Relaxed structures: P6/mmm TiB2(10-11) on P63/mmc Ti(0001)

3 cells of TiB2(10-11) on 5 of Ti(0001), with [1-210] along [11-20]; the film is strained by +1.9% and −3.2% in the plane and +0.3% along its normal. The learned potential PET-MAD placed the film on the substrate, for up to three pairs of terminations. DFT then relaxed up to 6 Å on each side of the interface, with the rest of the substrate held and the rest of the film rigid, and the same atoms of each slab alone.

The interface (36 B and 43 Ti atoms), relaxed in r2SCAN+rVV10:
79
Lattice="2.93 0 0 -1.465 12.6873 0 0 0 35.84" pbc="T T F"
Ti 1.456 0.847 7.032
Ti -0.009 3.385 7.032
Ti 1.456 5.922 7.032
Ti -0.009 8.46 7.032
Ti 1.456 10.997 7.032
Ti 0 1.69 9.204
Ti 1.465 4.228 9.204
Ti 0 6.765 9.204
Ti 1.465 9.303 9.204
Ti 0 11.84 9.204
Ti 1.465 0.846 11.563
Ti 0 3.383 11.563
Ti 1.465 5.921 11.563
Ti 0 8.458 11.563
Ti 1.465 10.996 11.563
Ti 1.103 4.372 13.719
Ti 1.644 9.464 13.786
Ti -0.561 6.748 13.925
Ti 0.282 1.698 13.957
Ti 0.241 11.904 14.026
Ti 0.459 8.252 15.854
Ti 2.095 3.477 15.966
Ti 1.944 0.859 16.363
Ti 0.588 5.725 16.356
Ti -0.983 10.56 16.417
B 2.028 4.994 17.995
B 0.522 9.379 17.967
B 0.521 0.699 18.124
Ti 0.551 3.162 18.399
Ti 2.005 7.487 18.367
Ti 0.523 11.66 18.582
B 1.99 1.321 18.712
B 0.558 5.589 18.683
B -0.942 9.884 18.723
B 2.004 2.459 20.079
B 0.545 6.709 20.051
B -0.935 10.916 20.166
Ti 2.012 4.864 20.402
Ti 0.533 9.101 20.402
Ti 0.533 0.628 20.462
B 0.54 3.033 20.76
B 2.007 7.267 20.751
B 0.532 11.481 20.843
B 0.54 4.141 22.123
B -0.926 8.362 22.128
B 0.537 12.591 22.165
Ti 2.004 2.306 22.469
Ti 0.54 6.531 22.458
Ti -0.929 10.752 22.498
B 0.538 0.466 22.82
B 2.003 4.695 22.82
B 0.538 8.924 22.82
B 0.538 1.586 24.174
B 2.003 5.815 24.174
B 0.538 10.044 24.174
Ti 0.539 3.984 24.517
Ti -0.926 8.213 24.517
Ti 0.539 12.443 24.517
B 2.003 2.155 24.84
B 0.538 6.384 24.84
B -0.927 10.613 24.84
B 2.002 3.261 26.209
B 0.537 7.49 26.209
B -0.928 11.72 26.209
Ti 0.537 1.428 26.526
Ti 2.002 5.657 26.526
Ti 0.537 9.886 26.526
B 0.538 3.833 26.887
B -0.927 8.062 26.887
B 0.538 12.291 26.887
B 2.003 0.7 28.351
B 0.538 4.929 28.351
B -0.927 9.158 28.351
Ti 2.003 3.049 28.526
Ti 0.538 7.278 28.526
Ti -0.927 11.507 28.526
B 0.539 1.354 28.834
B 2.004 5.583 28.834
B 0.539 9.812 28.834

The strained slab of P6/mmm TiB2(10-11) alone (36 B and 18 Ti atoms), relaxed in r2SCAN+rVV10:
54
Lattice="2.93 0 0 -1.465 12.6873 0 0 0 24" pbc="T T F"
B 0.571 0.679 6.654
B 2.036 4.909 6.654
B 0.571 9.138 6.654
Ti 0.571 3.222 6.949
Ti 2.036 7.451 6.949
Ti 0.571 11.68 6.949
B 2.037 1.337 7.143
B 0.572 5.566 7.143
B -0.893 9.795 7.142
B 2.036 2.463 8.577
B 0.571 6.692 8.577
B -0.894 10.921 8.577
Ti 0.571 0.638 8.967
Ti 2.036 4.867 8.967
Ti 0.571 9.096 8.967
B 0.571 3.03 9.274
B 2.036 7.26 9.274
B 0.571 11.489 9.274
B 0.571 4.13 10.649
B -0.894 8.359 10.649
B 0.571 12.588 10.649
Ti 2.036 2.306 10.975
Ti 0.571 6.535 10.975
Ti -0.894 10.764 10.975
B 0.571 0.467 11.326
B 2.036 4.696 11.326
B 0.571 8.925 11.326
B 0.571 1.587 12.68
B 2.036 5.816 12.68
B 0.571 10.045 12.68
Ti 0.571 3.985 13.023
Ti -0.893 8.214 13.023
Ti 0.571 12.443 13.023
B 2.036 2.156 13.346
B 0.571 6.385 13.346
B -0.894 10.614 13.346
B 2.035 3.262 14.715
B 0.57 7.491 14.715
B -0.895 11.72 14.715
Ti 0.57 1.429 15.032
Ti 2.035 5.658 15.032
Ti 0.57 9.887 15.032
B 0.57 3.833 15.393
B -0.895 8.063 15.393
B 0.57 12.292 15.393
B 2.036 0.701 16.857
B 0.571 4.93 16.857
B -0.894 9.159 16.857
Ti 2.035 3.05 17.032
Ti 0.57 7.279 17.032
Ti -0.895 11.508 17.032
B 0.572 1.355 17.34
B 2.037 5.584 17.34
B 0.572 9.813 17.34
